Relaxed structures: P4/mmm TiAl(101) on P63/mmc Nb2AlC(0001)

8 cells of TiAl(101) on 13 of Nb2AlC(0001), with [010] along [7-5-20]; the film is strained by −0.5% and −2.1% in the plane and +0.6% along its normal. The learned potential PET-MAD placed the film on the substrate, for up to three pairs of terminations. DFT then relaxed up to 6 Å on each side of the interface, with the rest of the substrate held and the rest of the film rigid, and the same atoms of each slab alone.

The strained slab of P4/mmm TiAl(101) alone (40 Al and 40 Ti atoms), relaxed in r2SCAN+rVV10:
80
Lattice="-3.0966 10.7269 0 -7.7415 -8.0452 0 0 0 23.04" pbc="T T F"
Al -5.424 -5.226 6.825
Al -6.198 -2.545 6.826
Al -1.553 -1.204 6.825
Al -6.972 0.137 6.825
Al -2.328 1.478 6.825
Al -7.747 2.819 6.825
Al -3.102 4.16 6.826
Al -3.876 6.842 6.825
Ti -7.349 -7.233 6.955
Ti -8.123 -4.551 6.955
Ti -3.478 -3.211 6.954
Ti -8.897 -1.869 6.955
Ti -4.252 -0.528 6.955
Ti -9.671 0.812 6.955
Ti -5.026 2.153 6.955
Ti -5.801 4.835 6.954
Al -6.912 -5.653 9.198
Ti -4.986 -3.646 9.209
Al -7.686 -2.971 9.198
Al -3.041 -1.631 9.198
Ti -5.76 -0.964 9.209
Al -8.46 -0.29 9.198
Ti -1.115 0.377 9.209
Al -3.815 1.051 9.198
Ti -6.534 1.718 9.209
Al -9.234 2.392 9.198
Ti -1.889 3.059 9.209
Al -4.589 3.733 9.198
Ti -7.308 4.4 9.209
Ti -2.663 5.741 9.209
Al -5.363 6.415 9.198
Ti -3.437 8.422 9.209
Ti -6.49 -4.075 11.519
Al -4.554 -2.064 11.519
Ti -7.264 -1.393 11.519
Ti -2.619 -0.052 11.519
Al -5.329 0.618 11.519
Ti -8.038 1.289 11.519
Al -0.684 1.959 11.519
Ti -3.393 2.63 11.519
Al -6.103 3.3 11.519
Ti -8.812 3.97 11.519
Al -1.458 4.641 11.519
Ti -4.167 5.311 11.519
Al -6.877 5.982 11.519
Al -2.232 7.322 11.519
Ti -4.941 7.993 11.519
Al -3.006 10.004 11.519
Ti -7.24 -7.194 13.816
Al -5.305 -5.181 13.843
Ti -8.014 -4.512 13.816
Ti -3.369 -3.171 13.816
Al -6.079 -2.499 13.843
Ti -8.788 -1.83 13.816
Al -1.434 -1.159 13.843
Ti -4.143 -0.489 13.816
Al -6.853 0.182 13.843
Ti -9.562 0.852 13.816
Al -2.208 1.523 13.843
Ti -4.917 2.192 13.816
Al -7.627 2.864 13.843
Al -2.982 4.205 13.843
Ti -5.691 4.874 13.816
Al -3.756 6.887 13.843
Ti -4.894 -3.612 16.108
Ti -5.668 -0.93 16.108
Ti -1.023 0.411 16.108
Ti -6.442 1.752 16.108
Ti -1.798 3.093 16.108
Ti -7.217 4.434 16.108
Ti -2.572 5.774 16.108
Ti -3.346 8.456 16.108
Al -6.814 -5.618 16.241
Al -7.588 -2.936 16.241
Al -2.943 -1.595 16.241
Al -8.362 -0.255 16.241
Al -3.717 1.086 16.241
Al -9.136 2.427 16.241
Al -4.491 3.768 16.241
Al -5.265 6.45 16.241
